Relaxed structures: LiFe3C

In LiFe3C, every Fe atom was replaced by Mn, Co, Ni or Ru. Each began in the structure of LiFe3C, and the atoms and the lattice relaxed within its symmetry.

LiFe3C (Pm-3m), spin-polarized, relaxed in r2SCAN (GPAW) (doubtful):
{"group": "Pm-3m", "cell": {"a": 3.863}, "sites": [["C", "1b", 0.5, 0.5, 0.5], ["Fe", "3c", 0, 0.5, 0.5], ["Li", "1a", 0, 0, 0]]}

LiFe3C (Pm-3m), spin-polarized, relaxed in MS-PBEl (VASP):
{"group": "Pm-3m", "cell": {"a": 3.77}, "sites": [["C", "1b", 0.5, 0.5, 0.5], ["Fe", "3c", 0, 0.5, 0.5], ["Li", "1a", 0, 0, 0]]}

LiMn3C (Pm-3m), spin-polarized, relaxed in MS-PBEl (VASP) (doubtful):
{"group": "Pm-3m", "cell": {"a": 3.897}, "sites": [["C", "1b", 0.5, 0.5, 0.5], ["Li", "1a", 0, 0, 0], ["Mn", "3c", 0, 0.5, 0.5]]}

LiCo3C (Pm-3m), spin-polarized, relaxed in PBEsol (VASP):
{"group": "Pm-3m", "cell": {"a": 3.678}, "sites": [["C", "1b", 0.5, 0.5, 0.5], ["Co", "3c", 0, 0.5, 0.5], ["Li", "1a", 0, 0, 0]]}

LiCo3C (Pm-3m), spin-polarized, relaxed in MS-PBEl (VASP) (doubtful):
{"group": "Pm-3m", "cell": {"a": 3.773}, "sites": [["C", "1b", 0.5, 0.5, 0.5], ["Co", "3c", 0, 0.5, 0.5], ["Li", "1a", 0, 0, 0]]}

LiNi3C (Pm-3m), spin-polarized, relaxed in PBEsol (VASP):
{"group": "Pm-3m", "cell": {"a": 3.709}, "sites": [["C", "1b", 0.5, 0.5, 0.5], ["Li", "1a", 0, 0, 0], ["Ni", "3c", 0, 0.5, 0.5]]}

LiNi3C (Pm-3m), spin-polarized, relaxed in MS-PBEl (VASP):
{"group": "Pm-3m", "cell": {"a": 3.736}, "sites": [["C", "1b", 0.5, 0.5, 0.5], ["Li", "1a", 0, 0, 0], ["Ni", "3c", 0, 0.5, 0.5]]}

LiRu3C (Pm-3m), relaxed in r2SCAN (GPAW):
{"group": "Pm-3m", "cell": {"a": 3.989}, "sites": [["C", "1b", 0.5, 0.5, 0.5], ["Li", "1a", 0, 0, 0], ["Ru", "3c", 0, 0.5, 0.5]]}

LiRu3C (Pm-3m), relaxed in MS-PBEl (VASP):
{"group": "Pm-3m", "cell": {"a": 3.984}, "sites": [["C", "1b", 0.5, 0.5, 0.5], ["Li", "1a", 0, 0, 0], ["Ru", "3c", 0, 0.5, 0.5]]}

LiRu3C (Pm-3m), held on the lattice of LiFe3C, relaxed in PBEsol (VASP):
{"group": "Pm-3m", "cell": {"a": 3.733}, "sites": [["C", "1b", 0.5, 0.5, 0.5], ["Li", "1a", 0, 0, 0], ["Ru", "3c", 0, 0.5, 0.5]]}

LiRu3C (Pm-3m), held on the lattice of LiFe3C, relaxed in MS-PBEl (VASP):
{"group": "Pm-3m", "cell": {"a": 3.77}, "sites": [["C", "1b", 0.5, 0.5, 0.5], ["Li", "1a", 0, 0, 0], ["Ru", "3c", 0, 0.5, 0.5]]}
